Relaxed structures: amorphous Ta72W20Ti8 oxide

A learned potential made each cell by melting and quenching, and DFT then relaxed it at 0 K.

A cell of the glass, with its volume free (O72Ta20Ti2W6), relaxed in r2SCAN+rVV10:
100
Lattice="11.3579 0 0 0 11.3579 0 0 0 11.3579" pbc="T T T"
Ta 9.866 2.219 0.149
W 0.857 4.551 0.078
O 10.374 4.081 0.202
O 9.759 6.901 0.184
O 10.541 0.352 0.546
O 1.217 6.149 0.555
O 11.233 9.108 0.928
O 5.011 0.149 1.032
O 1.971 1.198 1.012
O 5.066 8.814 0.973
Ta 0.804 10.782 0.998
O 2.625 9.944 1.219
O 6.658 4.701 1.25
Ta 9.762 8.184 1.61
O 0.96 3.662 1.687
O 9.998 2.253 2.07
O 7.997 7.074 2.114
Ta 4.167 10.213 2.183
W 7.58 5.413 2.613
O 8.837 9.529 2.792
O 9.053 4.537 2.947
O 0.787 10.957 2.852
O 10.704 7.335 2.989
Ta 11.09 3.23 3.267
O 3.404 0.126 3.435
O 4.05 8.795 3.428
O 6.228 10.379 3.361
O 1.142 2.13 3.825
O 0.185 5.016 3.788
O 6.58 5.488 4.11
O 2.126 7.239 4.052
W 7.744 10.08 4.176
Ta 1.765 0.373 4.329
W 0.518 6.733 4.447
O 8.627 0.287 4.522
O 10.156 2.633 4.894
O 7.821 8.43 5.025
O 11.21 0.019 5.128
Ta 3.593 8.635 5.243
O 11.255 8.241 5.341
O 1.928 9.913 5.291
O 4.718 7.031 5.351
Ti 9.646 1.22 5.806
O 4.717 9.848 5.93
O 2.51 1.207 5.971
Ta 5.944 5.79 6.012
O 0.859 5.941 6.061
O 6.19 3.855 6.151
O 7.173 10.408 6.216
Ta 0.013 9.891 6.319
O 5.293 1.043 6.542
O 7.397 6.638 6.721
O 8.155 1.829 6.752
O 9.601 9.497 6.757
O 2.799 7.922 6.957
Ta 7.859 8.589 7.062
Ta 6.461 2.38 7.299
O 10.481 4.321 7.317
O 10.695 0.529 7.364
Ta 3.348 1.261 7.615
O 4.776 5.55 7.555
Ta 5.772 10.606 7.617
O 2.022 4.107 7.744
O 6.032 8.658 7.742
W 0.512 5.173 7.843
O 4.32 2.924 8.037
O 1.022 9.744 7.95
O 3.853 10.857 7.991
O 0.327 7.081 8.272
Ta 1.929 8.075 8.529
O 1.692 1.363 8.571
O 8.805 7.675 8.589
O 7.741 10.146 8.612
O 6.243 0.919 8.765
Ta 3.697 4.716 8.806
O 6.926 3.445 8.9
O 2.652 6.237 9.093
Ta 11.174 0.447 9.197
O 0.294 4.914 9.642
O 10.362 10.155 9.599
O 9.418 1.111 9.735
O 5.455 10.239 9.893
O 3.874 1.175 9.991
O 3.138 8.559 9.955
Ti 8.635 10.614 10.1
O 5.064 4.841 10.198
O 6.387 7.463 10.247
Ta 8.323 7.316 10.317
O 0.19 2.166 10.359
O 7.886 5.432 10.377
O 1.333 11.156 10.412
Ta 4.94 8.601 10.547
Ta 2.197 1.671 10.629
O 2.43 3.686 10.594
W 6.733 4.015 10.616
Ta 5.748 0.766 10.791
O 7.505 0.271 11.209
O 8.132 2.912 11.234
O 5.678 2.58 11.273
O 8.477 9.031 11.281

A cell of the glass, with its volume free (O71Ta20Ti3W5), relaxed in r2SCAN+rVV10:
99
Lattice="11.2919 0 0 0 11.2919 0 0 0 11.2919" pbc="T T T"
Ta 4.624 2.474 0.03
O 3.62 0.864 0.236
O 5.731 4.212 0.22
O 11.29 7.776 0.18
O 5.138 9.934 0.41
O 10.377 0.303 0.528
O 10.193 3.597 0.454
Ta 1.893 7.327 0.518
O 5.811 6.645 0.775
O 1.091 1.978 0.892
O 3.181 5.986 0.905
O 8.186 2.193 1.233
O 7.679 10.743 1.2
O 8.129 5.11 1.321
Ti 4.742 5.295 1.467
O 2.601 8.786 1.55
O 4.003 3.424 1.786
O 5.665 1.111 1.901
W 5.925 10.686 1.891
Ta 9.041 0.572 1.98
Ta 9.196 3.847 2.137
O 1.087 6.623 2.242
O 1.45 10.973 2.462
O 10.359 2.013 2.593
Ta 0.996 1.502 2.735
O 4.35 10.273 2.906
O 10.513 4.863 3.034
O 9.808 10.257 2.994
O 5.38 5.73 3.164
Ta 2.614 9.709 3.347
O 1.374 3.424 3.408
O 2.841 1.551 3.469
W 0.97 5.338 3.503
O 6.739 9.975 3.47
O 8.021 3.514 3.587
O 8.194 0.951 3.652
O 2.959 5.207 3.709
Ta 3.519 3.239 3.857
O 2.938 7.915 4.009
O 5.382 2.89 4.192
O 0.8 9.178 4.305
O 0.114 0.507 4.423
Ta 4.349 6.737 4.367
Ta 7.081 2.199 4.633
W 10.529 9.89 4.599
O 5.494 8.213 4.758
O 0.658 6.031 5.024
O 9.673 8.33 5.086
O 2.902 10.67 5.058
O 6.36 0.454 5.332
O 10.679 2.844 5.267
W 6.21 9.897 5.322
O 3.281 3.264 5.749
O 4.36 5.918 5.99
O 9.083 5.574 6.1
O 7.811 2.916 6.172
O 7.622 9.293 6.172
Ta 11.12 1.182 6.29
O 10.243 10.728 6.272
Ti 9.58 3.629 6.424
Ta 8.658 7.318 6.467
O 4.9 10.017 6.617
O 6.818 6.908 6.828
O 1.552 0.92 6.933
Ta 3.177 10.961 6.908
O 2.183 9.367 7.293
O 4.128 1.318 7.364
O 9.981 2.099 7.466
O 10.965 4.457 7.465
O 1.159 6.7 7.61
Ta 3.755 3.154 7.669
O 5.276 4.23 7.715
Ta 5.339 6.179 7.726
O 2.364 4.377 8.01
O 9.399 7.714 8.072
O 3.928 7.345 8.156
Ta 2.149 7.984 8.583
W 0.745 5.172 8.69
O 3.496 10.696 9.06
O 0.446 8.918 9.229
O 0.229 0.772 9.407
O 6.146 6.24 9.397
O 10.597 5.92 9.585
O 3.814 2.935 9.721
O 0.746 3.597 9.803
O 9.299 1.861 10.011
O 7.863 4.259 9.988
O 1.771 6.365 9.994
Ta 9.984 7.736 10.038
O 9.492 9.585 10.209
Ta 11.174 10.517 10.328
O 2.901 8.437 10.403
O 6.202 1.771 10.548
Ta 11.11 2.3 10.743
Ti 7.855 2.608 10.665
O 8.412 7.139 10.822
Ta 3.378 10.377 10.838
Ta 7.104 5.757 11.018
O 1.526 10.477 11.216

A cell of the glass, with its volume free (O72Ta20Ti2W6), relaxed in r2SCAN+rVV10:
100
Lattice="11.2927 0 0 0 11.2927 0 0 0 11.2927" pbc="T T T"
Ta 9.036 10.941 0.114
Ta 2.858 8.009 0.286
O 3.339 3.362 0.627
W 5.839 5.838 0.599
O 7.365 6.745 0.7
O 10.097 6.317 0.807
O 3.941 9.529 0.848
O 9.685 1.238 1.126
O 4.481 6.878 1.135
O 1.606 6.919 1.172
Ta 0.335 5.375 1.485
O 1.238 2.174 1.568
O 5.88 4.399 1.664
O 8.294 10.388 1.849
O 10.481 3.873 1.957
O 3.593 1.127 2.104
O 10.622 8.865 2.115
O 1.834 10.156 2.239
Ta 10.85 2.072 2.368
Ta 3.773 10.58 2.447
Ta 2.958 2.981 2.464
O 1.81 4.566 2.648
O 5.637 10.782 2.725
O 6.837 1.854 2.934
W 0.388 9.583 3.238
Ta 7.389 11.195 3.21
O 0.033 0.282 3.345
O 7.797 4.879 3.254
Ta 6.376 3.543 3.417
O 11.152 6.106 3.35
O 4.076 8.826 3.437
O 4.472 3.506 3.553
O 8.887 0.874 3.996
O 1.296 8.221 3.971
O 2.24 2.186 4.172
O 10.868 2.492 4.293
O 3.034 6.193 4.319
O 6.051 6.605 4.374
O 3.372 11.191 4.494
W 1.171 6.113 4.566
Ta 4.398 7.458 4.573
O 8.746 7.609 4.642
O 7.543 9.977 4.617
Ta 7.946 5.935 4.829
O 10.49 9.922 4.816
Ta 10.356 0.821 5.131
O 6.876 3.666 5.287
O 9.584 5.091 5.422
O 1.081 4.574 5.515
W 2.631 1.119 5.581
Ta 8.921 9.165 5.783
O 0.974 0.561 5.931
O 0.572 7.028 5.948
O 4.017 8.101 6.245
O 9.334 2.325 6.292
O 3.085 2.802 6.479
O 6.935 1.055 6.594
O 7.373 6.086 6.645
O 9.355 11.085 6.576
Ta 10.222 3.995 6.824
Ti 7.453 2.742 6.853
O 3.631 0.433 7.136
O 9.964 8.235 7.104
O 7.612 9.365 7.203
O 0.434 2.926 7.417
Ta 2.028 4.029 7.429
O 2.889 5.756 7.435
O 8.722 4.235 7.879
O 0.104 5.364 7.866
Ta 0.063 7.285 7.932
Ta 7.862 11.109 7.912
O 6.237 3.729 7.994
O 5.375 6.704 8.124
Ta 3.629 7.474 8.1
O 1.709 8.073 8.097
Ta 6.813 5.5 8.348
O 4.131 9.326 8.609
O 0.544 10.643 8.556
O 7.921 1.841 8.698
Ta 4.303 11.178 8.777
O 6.224 11 8.909
O 2.484 3.56 9.177
O 8.093 6.353 9.486
O 8.956 10.977 9.456
O 4.945 1.723 9.698
O 10.597 7.442 9.674
O 3.349 7.133 10.017
O 2.974 0.041 10.084
W 6.709 1.961 10.069
W 1.079 10.943 10.145
O 5.643 5.413 10.202
O 0.923 1.503 10.311
O 1.684 9.208 10.725
Ti 1.893 3.032 10.825
O 7.108 3.449 10.831
Ta 9.088 7.241 10.836
O 8.694 9.01 11.101
O 7.303 0.718 11.244
O 0.851 4.456 11.191
O 10.915 10.634 11.255

A cell of the glass, with its volume free (O72Ta20Ti2W6), relaxed in r2SCAN+rVV10:
100
Lattice="11.0842 0 0 0 11.0842 0 0 0 11.0842" pbc="T T T"
O 10.811 6.557 0.27
O 2.431 7.501 0.329
W 10.124 10.395 0.681
O 0.633 9.387 0.846
O 6.396 10.11 0.89
Ta 9.543 5.099 1.044
O 4.036 2.664 1.096
O 6.662 2.229 1.244
O 0.28 2.431 1.151
O 2.558 5.324 1.547
O 4.712 8.6 1.608
O 8.732 3.722 2.034
Ta 3.316 7.213 2.01
O 10.031 0.505 2.069
O 9.508 9.097 2.197
O 2.119 0.79 2.413
O 8.765 6.481 2.425
O 11.075 5.065 2.471
O 4.338 0.204 2.617
O 4.81 6.211 2.598
O 2.478 8.957 2.724
Ta 5.787 10.07 2.667
Ta 0.387 1.589 2.855
Ta 3.693 2.295 2.93
Ti 7.203 3.063 3.012
O 1.743 3.052 3.09
W 1.668 4.976 3.092
W 8.683 7.99 3.331
O 6.934 8.476 3.433
O 6.989 0.179 3.495
O 5.446 2.446 3.482
O 2.243 6.71 3.542
O 6.732 4.69 3.641
O 3.604 4.187 3.718
Ta 2.757 10.442 3.726
O 0.678 10.979 4.087
Ti 5.077 5.267 4.161
O 4.6 9.467 4.247
O 10.602 2.435 4.303
O 7.987 2.337 4.579
O 3.22 1.246 4.686
O 9.37 7.628 4.925
O 9.208 10.349 4.876
O 1.194 5.01 4.964
O 4.683 6.852 5.098
Ta 7.719 0.375 5.277
O 8.902 5.053 5.57
O 2.474 10.086 5.639
Ta 9.559 3.308 5.786
Ta 5.406 8.44 5.774
O 6.656 9.981 5.837
Ta 10.863 10.976 5.802
O 5.032 4.384 6.11
O 6.948 7.34 6.17
O 9.437 1.218 6.347
O 1.88 7.274 6.377
O 0.935 1.128 6.604
Ta 2.874 1.083 6.573
Ta 1.01 5.508 6.741
O 11.035 3.811 6.815
Ta 8.604 6.612 6.798
O 7.013 1.183 6.941
O 0.241 9.533 6.867
O 3.032 2.851 6.955
O 4.659 0.6 7.144
O 4.22 8.801 7.222
O 10.535 6.384 7.288
Ta 2.072 8.893 7.266
O 8.397 3.287 7.37
W 4.205 4.334 7.689
O 8.783 8.332 7.762
O 2.496 5.15 7.906
O 2.619 10.733 8.156
W 8.198 1.682 8.251
O 7.809 5.853 8.313
O 8.758 10.96 8.406
O 5.171 5.698 8.488
Ta 4.564 10.712 8.768
O 4.762 3.134 8.86
O 1.458 8.18 8.921
O 9.943 2.073 8.997
O 6.315 9.895 9.141
Ta 8.393 9.316 9.256
O 7.145 1.99 9.632
O 1.576 2.698 9.662
Ta 6.594 5.926 9.896
O 3.979 9.288 10.011
O 4.718 0.875 10.117
O 7.273 7.922 10.15
O 10.08 8.921 10.156
W 0.042 2.438 10.361
O 11.013 0.504 10.709
O 10.335 4.083 10.68
O 5.979 4.316 10.655
Ta 0.754 7.928 10.701
Ta 5.519 2.507 10.927
O 5.218 6.859 10.89
Ta 5.535 8.742 10.867
O 8.513 10.541 11.007
O 8.117 5.622 11.067

A cell of the glass, with its volume free (O69Ta20Ti2W5), relaxed in r2SCAN+rVV10:
96
Lattice="11.0188 0 0 0 11.0188 0 0 0 11.0188" pbc="T T T"
O 0.084 7.784 0.015
O 8.403 1.344 0.131
O 0.984 2.852 0.191
O 3.306 0.994 0.305
Ta 1.122 0.868 0.441
Ta 3.584 5.522 0.522
Ta 9.485 8.941 0.541
O 10.474 10.807 0.49
O 9.726 4.031 0.571
O 5.988 1.874 0.952
O 1.815 5.13 1.225
O 8.581 7.411 1.181
O 4.168 3.933 1.315
O 8.137 10.107 1.383
O 2.1 8.045 1.553
Ta 9.191 0.892 1.81
Ta 0.429 3.996 1.754
O 4.377 6.673 1.764
O 10.878 1.783 1.931
O 1.662 10.808 2.018
Ta 4.696 2.337 2.189
O 10.494 5.592 2.289
O 10.491 8.848 2.316
O 5.775 9.287 2.298
O 2.732 2.076 2.572
O 8.308 2.379 2.629
Ta 8.903 6.437 2.829
O 7.774 5.021 2.863
Ti 4.505 8.194 2.898
Ta 1.204 8.908 2.996
O 4.67 0.614 3.192
Ta 7.35 9.731 3.319
O 3.234 9.426 3.394
O 5.706 3.173 3.525
O 8.839 10.981 3.508
Ta 2.814 0.447 3.55
O 0.854 3.649 3.567
O 7.94 8.072 3.612
Ta 7.559 3.336 4.064
O 1.173 7.438 4.113
O 1.154 10.416 4.355
O 9.546 6.538 4.646
O 5.135 7.898 4.592
O 9.325 3.761 4.931
O 10.862 1.487 5.039
O 6.631 10.171 5.057
O 2.755 1.36 5.245
O 6.954 4.901 5.243
Ta 0.071 3.435 5.306
O 7.406 1.945 5.352
O 10.518 9.023 5.562
Ta 0.02 7.039 5.654
O 0.579 5.238 5.78
W 10.863 10.811 5.812
O 3.982 10.051 6.095
Ta 5.421 8.877 6.267
O 9.128 0.069 6.55
O 1.867 7.479 6.564
Ta 7.258 0.535 6.694
O 5.276 1.272 6.738
Ta 3.526 0.847 6.906
W 6.977 5.459 6.911
O 6.697 7.232 6.867
O 1.065 10.957 7.033
O 0.617 3.058 7.131
O 10.172 7.153 7.39
O 6.475 9.934 7.448
O 5.566 4.564 7.553
O 8.401 4.838 7.742
O 3.095 5.386 7.689
O 4.306 7.979 7.729
O 2.99 2.463 7.906
W 2.774 7.089 8.039
O 7.454 1.301 8.396
O 3.523 10.759 8.563
Ta 4.186 3.887 8.808
O 1.227 7.918 8.893
Ta 1.051 3.026 8.988
O 10.08 2.911 9.165
Ta 10.378 7.107 9.239
O 11.011 5.201 9.336
O 1.12 1.232 9.485
O 5.136 2.448 9.481
O 9.239 8.679 9.701
O 2.536 4.071 9.792
W 9.175 4.311 9.916
O 8.807 6.13 9.912
O 7.499 3.591 10.017
O 4.836 5.108 10.106
O 2.952 6.832 10.069
Ta 6.82 1.728 10.182
O 5.767 10.993 10.244
W 3.998 10.659 10.296
O 1.819 10.136 10.542
Ti 1.91 8.349 10.782
O 3.989 9.006 10.913

A cell of the glass, with its volume free (O72Ta20Ti2W6), relaxed in r2SCAN+rVV10:
100
Lattice="11.4975 0 0 0 11.4975 0 0 0 11.4975" pbc="T T T"
O 1.778 10.974 0.132
Ta 0.329 9.877 0.178
O 3.709 9.268 0.306
O 0.396 4.415 0.482
O 5.424 5.186 0.522
O 2.981 6.42 0.468
Ta 4.468 7.651 0.545
Ta 0.925 6.365 0.894
O 2.775 3.8 1.01
O 0.835 8.255 0.996
O 8.561 8.945 0.967
Ta 3.578 11.238 0.963
O 10.498 2.568 1.217
O 2.964 1.403 1.386
Ta 1.269 2.575 1.44
O 6.156 8.056 1.369
O 10.665 6.193 1.725
Ta 10.09 4.38 1.886
O 7.916 4.466 1.91
O 11.109 10.405 1.927
O 4.863 10.801 2.365
O 3.827 7.865 2.614
Ta 7.52 8.471 2.645
O 2.512 10.318 2.645
O 0.853 1.147 2.662
O 1.707 5.958 2.719
O 0.362 3.788 2.822
O 7.888 6.78 3.112
O 7.605 10.624 3.053
Ta 0.85 10.892 3.268
W 4.333 9.346 3.484
O 2.676 3.22 3.664
O 9.567 4.503 3.723
W 7.698 4.748 3.933
O 6.041 8.795 3.926
W 1.73 4.638 3.984
O 0.3 9.041 4.13
O 9.112 9.03 4.129
O 9.6 0.693 4.238
O 7.336 3.127 4.339
O 5.813 5.277 4.276
W 8.568 10.824 4.545
O 3.586 9.531 5.021
O 3.002 5.48 5.13
O 0.882 11.486 5.088
O 0.471 4.493 5.299
O 10.387 6.825 5.337
O 8.047 5.584 5.548
W 10.71 8.589 5.472
Ta 4.735 5.137 5.808
O 10.086 10.39 5.932
O 7.504 10.675 6.066
Ta 11.289 0.457 6.555
O 0.384 8.69 6.815
O 0.642 2.156 6.862
O 5.062 3.648 6.89
O 9.767 4.209 6.944
Ta 9.302 6.079 6.934
O 9.017 8.263 6.938
O 9.604 1.301 7.028
Ta 0.16 3.934 7.143
O 5.152 6.358 7.062
O 1.803 4.814 7.472
O 6.359 8.257 7.71
Ta 7.692 9.527 7.699
O 11.067 6.172 7.868
O 0.473 11.049 7.951
O 7.04 2.075 8.188
O 7.901 6.065 8.159
O 4.404 1.49 8.261
Ti 1.433 9.359 8.338
O 2.172 7.625 8.379
O 6.094 10.645 8.401
Ti 8.614 1.22 8.49
O 3.043 10.259 8.485
Ta 5.517 3.063 8.742
O 8.659 10.898 8.786
Ta 1.294 6.079 8.871
Ta 6.186 6.689 8.863
Ta 4.501 11.297 8.984
O 5.317 4.988 9.138
O 0.008 3.929 9.166
O 7.939 8.733 9.628
O 9.601 1.933 9.836
O 2.645 5.101 9.835
O 0.584 9.182 9.873
O 5.07 7.501 10.219
O 4.364 2.919 10.33
O 6.886 3.359 10.362
O 7.335 6.261 10.522
O 0.481 6.527 10.543
Ta 10.781 3.1 10.712
O 4.535 0.093 10.833
W 8.46 9.926 10.921
O 10.157 10.614 10.955
O 0.832 2.02 11.156
Ta 3.807 4.499 11.169
O 7.292 11.14 11.209
O 9.353 4.383 11.38
Ta 7.323 4.722 11.487
